Relaxed structures from a DFT study of these cases:
- H2 adsorbed on AlN(0001), with NH2 on three in four of the top Al atoms and NH3 on the rest, carrying the product of N-H* + MoCl5 → N-MoCl4* + HCl
- the reaction MoCl4* + H2 → MoHCl3* + HCl on AlN(0001), with NH2 on three in four of the top Al atoms and NH3 on the rest, carrying the product of N-H* + MoCl5 → N-MoCl4* + HCl

They can include metastable forms and reference structures, such as a clean host or a free molecule. Learned potentials proposed many of the starting structures, and made any amorphous part.

A slab (Al48Cl4H37MoN60, net moment 1 μB), relaxed in r2SCAN+rVV10 with the first 57 atoms held:
150
Lattice="10.7517 0 0 -5.3759 9.3113 0 0 0 30" pbc="T T F"
H 1.787 0.009 6
H -0.886 1.552 6
H 1.786 3.095 6
H 7.163 3.113 6
H 4.49 4.656 6
H 1.787 6.216 6
H 7.163 6.199 6
H -0.885 7.759 6
H 1.787 9.303 6
N 7.169 0.002 7.022
N 4.48 1.552 7.023
N 9.854 1.552 7.022
N 1.793 3.106 7.022
N 7.169 3.103 7.022
N -0.896 4.656 7.023
N 4.478 4.656 7.022
N -3.583 6.209 7.023
N 1.793 6.206 7.022
N -0.897 7.76 7.023
N 4.48 7.759 7.023
N -3.583 9.31 7.023
Al 3.621 0.063 7.587
Al 0.896 1.552 7.617
Al 6.199 1.552 7.587
Al 3.62 3.04 7.587
Al -1.755 3.167 7.587
Al 0.823 4.656 7.587
Al 6.272 4.656 7.617
Al -1.755 6.144 7.587
Al 3.62 6.271 7.587
Al 0.896 7.76 7.617
Al 6.199 7.759 7.587
Al 3.621 9.248 7.587
N 3.584 0 9.482
N 8.96 0 9.482
N 0.896 1.552 9.482
N 6.272 1.552 9.482
N -1.792 3.104 9.482
N 3.584 3.104 9.482
N 0.896 4.656 9.482
N 6.272 4.656 9.482
N -1.792 6.208 9.482
N 3.584 6.208 9.482
N -4.48 7.759 9.482
N 0.896 7.759 9.482
Al 1.792 0 10.07
Al 7.168 0 10.07
Al -0.896 1.552 10.07
Al 4.48 1.552 10.07
Al 1.792 3.104 10.07
Al 7.168 3.104 10.07
Al -0.896 4.656 10.07
Al 4.48 4.656 10.07
Al -3.584 6.208 10.07
Al 1.792 6.208 10.07
Al -0.896 7.759 10.07
Al 4.48 7.759 10.07
N 1.792 0.006 11.94
N 1.791 3.103 11.946
N 4.485 4.655 11.945
N 7.163 6.205 11.943
N 1.788 9.309 11.949
N 9.858 1.545 11.952
N 4.487 1.553 11.965
N 7.163 3.103 11.953
N -0.897 4.651 11.95
N 1.787 6.217 11.96
N -0.886 7.756 11.952
N 4.478 7.766 11.96
Al 3.59 6.203 12.55
Al 8.944 0.006 12.577
Al 6.287 1.545 12.583
Al 0.898 1.552 12.578
Al 3.581 3.11 12.561
Al 8.956 3.096 12.561
Al 0.894 4.651 12.554
Al 6.273 4.656 12.58
Al -1.799 6.206 12.555
Al -4.47 7.766 12.56
Al 0.898 7.775 12.591
Al -1.797 9.303 12.555
N 0.904 1.559 14.446
N 3.581 3.109 14.444
N 8.959 3.092 14.434
N 0.891 4.659 14.44
N -1.803 6.198 14.427
N 3.586 6.198 14.43
N -4.471 7.775 14.432
N -1.79 9.295 14.424
N 6.293 1.532 14.482
N 6.269 4.659 14.452
N 0.91 7.779 14.493
N 3.551 9.31 14.469
Al 4.473 1.542 14.943
Al -0.912 4.649 14.984
Al 1.79 6.202 14.981
Al 4.484 7.757 14.955
Al 1.804 0.016 15.095
Al -0.883 1.546 15.065
Al 1.787 3.102 15.089
Al 7.175 3.117 15.089
Al 4.488 4.644 15.079
Al 7.16 6.213 15.08
Al -0.907 7.739 15.065
Al 7.172 0.002 15.184
N 4.616 7.83 16.848
N 1.949 0.115 16.913
N 9.943 1.364 16.873
N 4.529 1.497 16.851
N 1.657 3.144 16.935
N 7.191 3.265 16.904
N -0.911 4.579 16.918
N 4.359 4.747 16.93
N 1.959 6.136 16.899
N 7.042 6.315 16.914
N -0.847 7.676 16.873
H 2.889 5.646 17.093
H 5.465 7.306 17.119
H 4.752 8.847 17.058
H 4.62 0.522 17.163
H 5.332 1.997 17.238
H -0.095 4.018 17.226
H -1.789 4.116 17.21
N 1.809 9.242 17.188
H 3.674 1.832 17.288
H 1.721 2.204 17.32
H -0.876 5.52 17.315
H 1.979 7.066 17.317
H -3.466 7.202 17.336
H 9.1 1.264 17.42
H -0.201 1.961 17.417
H 6.463 3.788 17.368
H 5.09 5.313 17.353
H 1.249 5.651 17.435
H -2.64 9.057 17.423
H 1.165 0.23 17.539
H 2.235 3.738 17.511
H 4.259 3.93 17.515
H 7.351 5.565 17.515
H -1.599 7.375 17.471
H 3.901 7.539 17.506
H -0.044 7.82 17.461
H 7.567 2.612 17.58
Mo 1.796 9.248 18.929
Cl 8.322 1.875 19.643
Cl 0.66 7.264 19.618
Cl 5.25 1.041 19.724
Cl 3.696 8.089 19.717
H 0.385 3.701 24.121
H 0.01 3.149 24.444

A slab (Al48Cl4H37MoN60, net moment 1 μB), relaxed in r2SCAN+rVV10 with the first 57 atoms held:
150
Lattice="10.7517 0 0 -5.3759 9.3113 0 0 0 30" pbc="T T F"
H 1.787 0.009 6
H -0.886 1.552 6
H 1.786 3.095 6
H 7.163 3.113 6
H 4.49 4.656 6
H 1.787 6.216 6
H 7.163 6.199 6
H -0.885 7.759 6
H 1.787 9.303 6
N 7.169 0.002 7.022
N 4.48 1.552 7.023
N 9.854 1.552 7.022
N 1.793 3.106 7.022
N 7.169 3.103 7.022
N -0.896 4.656 7.023
N 4.478 4.656 7.022
N -3.583 6.209 7.023
N 1.793 6.206 7.022
N -0.897 7.76 7.023
N 4.48 7.759 7.023
N -3.583 9.31 7.023
Al 3.621 0.063 7.587
Al 0.896 1.552 7.617
Al 6.199 1.552 7.587
Al 3.62 3.04 7.587
Al -1.755 3.167 7.587
Al 0.823 4.656 7.587
Al 6.272 4.656 7.617
Al -1.755 6.144 7.587
Al 3.62 6.271 7.587
Al 0.896 7.76 7.617
Al 6.199 7.759 7.587
Al 3.621 9.248 7.587
N 3.584 0 9.482
N 8.96 0 9.482
N 0.896 1.552 9.482
N 6.272 1.552 9.482
N -1.792 3.104 9.482
N 3.584 3.104 9.482
N 0.896 4.656 9.482
N 6.272 4.656 9.482
N -1.792 6.208 9.482
N 3.584 6.208 9.482
N -4.48 7.759 9.482
N 0.896 7.759 9.482
Al 1.792 0 10.07
Al 7.168 0 10.07
Al -0.896 1.552 10.07
Al 4.48 1.552 10.07
Al 1.792 3.104 10.07
Al 7.168 3.104 10.07
Al -0.896 4.656 10.07
Al 4.48 4.656 10.07
Al -3.584 6.208 10.07
Al 1.792 6.208 10.07
Al -0.896 7.759 10.07
Al 4.48 7.759 10.07
N 1.792 0.006 11.939
N 1.791 3.103 11.946
N 4.485 4.656 11.946
N 7.163 6.205 11.943
N 1.788 9.309 11.949
N 9.857 1.545 11.952
N 4.487 1.553 11.965
N 7.163 3.103 11.953
N -0.897 4.651 11.95
N 1.787 6.217 11.961
N -0.886 7.755 11.952
N 4.478 7.766 11.96
Al 8.944 0.005 12.577
Al 6.287 1.545 12.583
Al 0.898 1.551 12.576
Al 3.581 3.111 12.56
Al 8.956 3.096 12.562
Al 0.895 4.652 12.555
Al 6.273 4.656 12.581
Al -1.799 6.206 12.555
Al 3.589 6.203 12.551
Al -4.47 7.766 12.56
Al 0.899 7.775 12.592
Al -1.797 9.303 12.554
N 0.904 1.558 14.444
N 3.581 3.109 14.443
N 8.959 3.093 14.435
N 0.892 4.66 14.441
N -1.803 6.197 14.426
N 3.585 6.198 14.433
N -4.471 7.774 14.432
N -1.791 9.295 14.422
N 6.293 1.532 14.483
N 6.269 4.658 14.454
N 0.911 7.779 14.494
N 3.55 9.309 14.47
Al 4.473 1.542 14.941
Al -0.912 4.649 14.985
Al 1.79 6.202 14.987
Al 4.484 7.757 14.956
Al 1.805 0.016 15.094
Al -0.882 1.546 15.064
Al 1.787 3.101 15.087
Al 7.176 3.117 15.092
Al 4.487 4.644 15.081
Al 7.161 6.213 15.08
Al -0.908 7.739 15.063
Al 7.172 0.003 15.185
N 4.529 1.497 16.848
N 4.621 7.832 16.848
N 1.952 0.114 16.912
N 9.947 1.363 16.871
N 1.658 3.142 16.932
N 7.193 3.263 16.908
N -0.905 4.581 16.919
N 4.359 4.746 16.932
N 1.96 6.143 16.907
N 7.043 6.312 16.914
N -0.845 7.675 16.869
H 2.888 5.649 17.1
H 5.469 7.307 17.118
H 4.76 8.85 17.056
H 4.623 0.523 17.162
H 5.331 2 17.234
H -0.086 4.023 17.225
H -1.78 4.117 17.216
N 1.806 9.246 17.195
H 3.674 1.83 17.285
H 1.721 2.201 17.315
H -0.87 5.524 17.313
H 1.99 7.077 17.317
H -3.457 7.198 17.336
H 9.103 1.257 17.415
H -0.203 1.963 17.417
H 6.465 3.784 17.374
H 5.089 5.316 17.353
H -2.635 9.056 17.419
H 1.17 0.229 17.54
H 2.251 3.73 17.499
H 4.266 3.929 17.518
H 7.353 5.56 17.512
H 1.249 5.669 17.453
H -1.592 7.379 17.475
H 3.908 7.544 17.511
H -0.039 7.828 17.452
H 7.573 2.612 17.583
Mo 1.79 9.255 18.935
Cl 8.362 1.856 19.642
Cl 0.602 7.306 19.629
Cl 5.268 1.106 19.716
Cl 3.663 8.041 19.71
H 6.915 0.186 22.342
H 2.043 8.95 22.341

A slab (Al48Cl4H35MoN60, net moment 1 μB), relaxed in r2SCAN+rVV10 with the first 57 atoms held:
148
Lattice="10.7517 0 0 -5.3759 9.3113 0 0 0 30" pbc="T T F"
H 1.787 0.009 6
H -0.886 1.552 6
H 1.786 3.095 6
H 7.163 3.113 6
H 4.49 4.656 6
H 1.787 6.216 6
H 7.163 6.199 6
H -0.885 7.759 6
H 1.787 9.303 6
N 7.169 0.002 7.022
N 4.48 1.552 7.023
N 9.854 1.552 7.022
N 1.793 3.106 7.022
N 7.169 3.103 7.022
N -0.896 4.656 7.023
N 4.478 4.656 7.022
N -3.583 6.209 7.023
N 1.793 6.206 7.022
N -0.897 7.76 7.023
N 4.48 7.759 7.023
N -3.583 9.31 7.023
Al 3.621 0.063 7.587
Al 0.896 1.552 7.617
Al 6.199 1.552 7.587
Al 3.62 3.04 7.587
Al -1.755 3.167 7.587
Al 0.823 4.656 7.587
Al 6.272 4.656 7.617
Al -1.755 6.144 7.587
Al 3.62 6.271 7.587
Al 0.896 7.76 7.617
Al 6.199 7.759 7.587
Al 3.621 9.248 7.587
N 3.584 0 9.482
N 8.96 0 9.482
N 0.896 1.552 9.482
N 6.272 1.552 9.482
N -1.792 3.104 9.482
N 3.584 3.104 9.482
N 0.896 4.656 9.482
N 6.272 4.656 9.482
N -1.792 6.208 9.482
N 3.584 6.208 9.482
N -4.48 7.759 9.482
N 0.896 7.759 9.482
Al 1.792 0 10.07
Al 7.168 0 10.07
Al -0.896 1.552 10.07
Al 4.48 1.552 10.07
Al 1.792 3.104 10.07
Al 7.168 3.104 10.07
Al -0.896 4.656 10.07
Al 4.48 4.656 10.07
Al -3.584 6.208 10.07
Al 1.792 6.208 10.07
Al -0.896 7.759 10.07
Al 4.48 7.759 10.07
N 1.792 0.007 11.94
N 1.791 3.103 11.946
N 4.485 4.655 11.945
N 7.163 6.205 11.943
N 1.788 9.309 11.949
N 9.858 1.545 11.952
N 4.487 1.553 11.965
N 7.163 3.103 11.953
N -0.897 4.651 11.95
N 1.787 6.217 11.96
N -0.886 7.756 11.952
N 4.478 7.766 11.96
Al 3.59 6.203 12.55
Al 8.944 0.006 12.577
Al 6.287 1.545 12.583
Al 0.898 1.551 12.578
Al 3.581 3.11 12.561
Al 8.956 3.095 12.562
Al 0.895 4.651 12.554
Al 6.273 4.656 12.58
Al -1.799 6.206 12.555
Al -4.47 7.766 12.56
Al 0.898 7.775 12.591
Al -1.797 9.303 12.555
N 0.904 1.559 14.446
N 3.581 3.109 14.444
N 8.959 3.092 14.434
N 0.891 4.659 14.44
N -1.803 6.198 14.427
N 3.586 6.198 14.43
N -4.471 7.775 14.432
N -1.79 9.295 14.424
N 6.293 1.532 14.483
N 6.269 4.659 14.453
N 0.91 7.779 14.493
N 3.551 9.31 14.469
Al 4.473 1.542 14.943
Al -0.912 4.649 14.985
Al 1.79 6.202 14.981
Al 4.484 7.757 14.956
Al 1.805 0.016 15.095
Al -0.883 1.546 15.066
Al 1.787 3.102 15.09
Al 7.175 3.118 15.089
Al 4.488 4.644 15.08
Al 7.161 6.213 15.08
Al -0.907 7.739 15.066
Al 7.172 0.002 15.183
N 4.617 7.829 16.848
N 1.949 0.115 16.913
N 9.943 1.364 16.874
N 4.53 1.497 16.851
N 1.656 3.144 16.935
N 7.192 3.265 16.905
N -0.91 4.58 16.918
N 4.359 4.747 16.931
N 1.96 6.137 16.899
N 7.042 6.314 16.914
N -0.847 7.677 16.873
H 2.889 5.646 17.093
H 5.467 7.305 17.119
H 4.753 8.846 17.059
H 4.62 0.521 17.163
H 5.333 1.996 17.239
H -0.094 4.019 17.226
H -1.788 4.116 17.21
N 1.81 9.242 17.189
H 3.675 1.832 17.288
H 1.721 2.204 17.32
H -0.875 5.521 17.315
H 1.983 7.069 17.314
H -3.463 7.201 17.337
H 9.099 1.261 17.419
H -0.204 1.961 17.419
H 6.462 3.786 17.369
H 5.09 5.313 17.354
H 1.249 5.657 17.438
H -2.64 9.057 17.424
H 1.165 0.231 17.538
H 2.233 3.74 17.511
H 4.258 3.929 17.515
H 7.351 5.564 17.515
H -1.598 7.376 17.472
H 3.904 7.538 17.508
H -0.042 7.82 17.46
H 7.568 2.612 17.58
Mo 1.795 9.246 18.929
Cl 8.321 1.874 19.644
Cl 0.66 7.261 19.617
Cl 5.249 1.038 19.725
Cl 3.696 8.088 19.717

A slab (Al48Cl3H36MoN60, net moment 1 μB), relaxed in r2SCAN+rVV10 with the first 57 atoms held:
148
Lattice="10.7517 0 0 -5.3759 9.3113 0 0 0 30" pbc="T T F"
H 1.787 0.009 6
H -0.886 1.552 6
H 1.786 3.095 6
H 7.163 3.113 6
H 4.49 4.656 6
H 1.787 6.216 6
H 7.163 6.199 6
H -0.885 7.759 6
H 1.787 9.303 6
N 7.169 0.002 7.022
N 4.48 1.552 7.023
N 9.854 1.552 7.022
N 1.793 3.106 7.022
N 7.169 3.103 7.022
N -0.896 4.656 7.023
N 4.478 4.656 7.022
N -3.583 6.209 7.023
N 1.793 6.206 7.022
N -0.897 7.76 7.023
N 4.48 7.759 7.023
N -3.583 9.31 7.023
Al 3.621 0.063 7.587
Al 0.896 1.552 7.617
Al 6.199 1.552 7.587
Al 3.62 3.04 7.587
Al -1.755 3.167 7.587
Al 0.823 4.656 7.587
Al 6.272 4.656 7.617
Al -1.755 6.144 7.587
Al 3.62 6.271 7.587
Al 0.896 7.76 7.617
Al 6.199 7.759 7.587
Al 3.621 9.248 7.587
N 3.584 0 9.482
N 8.96 0 9.482
N 0.896 1.552 9.482
N 6.272 1.552 9.482
N -1.792 3.104 9.482
N 3.584 3.104 9.482
N 0.896 4.656 9.482
N 6.272 4.656 9.482
N -1.792 6.208 9.482
N 3.584 6.208 9.482
N -4.48 7.759 9.482
N 0.896 7.759 9.482
Al 1.792 0 10.07
Al 7.168 0 10.07
Al -0.896 1.552 10.07
Al 4.48 1.552 10.07
Al 1.792 3.104 10.07
Al 7.168 3.104 10.07
Al -0.896 4.656 10.07
Al 4.48 4.656 10.07
Al -3.584 6.208 10.07
Al 1.792 6.208 10.07
Al -0.896 7.759 10.07
Al 4.48 7.759 10.07
N 1.794 0.007 11.946
N -0.891 1.547 11.949
N 1.79 3.102 11.949
N 7.163 3.105 11.95
N 4.483 4.656 11.946
N 7.164 6.206 11.945
N 1.788 9.308 11.947
N 4.483 1.551 11.965
N -0.897 4.652 11.953
N 1.787 6.215 11.959
N -0.888 7.756 11.952
N 4.48 7.764 11.959
Al 8.949 0.007 12.568
Al 6.285 1.548 12.572
Al 0.898 1.551 12.583
Al 3.581 3.111 12.561
Al 8.956 3.094 12.558
Al 0.896 4.652 12.557
Al 6.272 4.658 12.578
Al -1.799 6.207 12.559
Al 3.588 6.205 12.552
Al -4.469 7.766 12.563
Al 0.895 7.771 12.587
Al -1.795 9.3 12.566
N 3.582 3.11 14.444
N 8.955 3.087 14.43
N 0.894 4.659 14.445
N 6.266 4.661 14.45
N -1.804 6.195 14.432
N 3.583 6.204 14.434
N -4.471 7.777 14.438
N -1.782 9.29 14.445
N 8.935 0.003 14.453
N 6.29 1.54 14.462
N 0.902 1.557 14.456
N 0.905 7.774 14.485
Al 4.48 1.543 14.945
Al -0.913 4.641 14.978
Al 1.789 6.208 14.995
Al 4.482 7.763 14.956
Al 1.808 0.015 15.103
Al 7.172 0.006 15.136
Al -0.888 1.547 15.074
Al 1.79 3.102 15.09
Al 7.171 3.118 15.08
Al 4.485 4.65 15.079
Al 7.159 6.212 15.08
Al -0.9 7.728 15.093
N 1.96 0.105 16.923
N 9.937 1.387 16.893
N 4.561 1.604 16.857
N 1.684 3.132 16.94
N 7.142 3.266 16.895
N -0.926 4.566 16.909
N 4.361 4.787 16.93
N 1.921 6.097 16.92
N 7.028 6.339 16.914
N -0.82 7.523 16.902
N 4.586 7.859 16.853
H 5.379 2.162 17.14
H 2.876 5.662 17.115
H 4.704 8.883 17.063
N 1.795 9.272 17.073
H -0.127 4 17.236
H -1.809 4.12 17.204
H 5.424 7.345 17.159
H 4.688 0.691 17.294
H 3.712 1.984 17.268
H 1.746 2.185 17.311
H 6.508 3.915 17.335
H 5.099 5.374 17.314
H -0.873 5.533 17.256
H 1.24 5.479 17.344
H -3.503 7.262 17.274
H -0.153 1.957 17.401
H 1.819 6.977 17.433
H -2.6 9.113 17.434
H 9.1 1.371 17.46
H 2.28 3.713 17.511
H 4.305 3.985 17.54
H 7.402 5.649 17.549
H -1.644 7.382 17.465
H 3.841 7.563 17.474
H -0.097 7.885 17.509
H 1.189 0.216 17.565
H 7.507 2.658 17.618
Mo 1.767 9.245 18.804
H 1.062 7.7 19.007
Cl 5.046 0.548 19.677
Cl 8.086 1.946 19.749
Cl 3.573 8.061 19.728
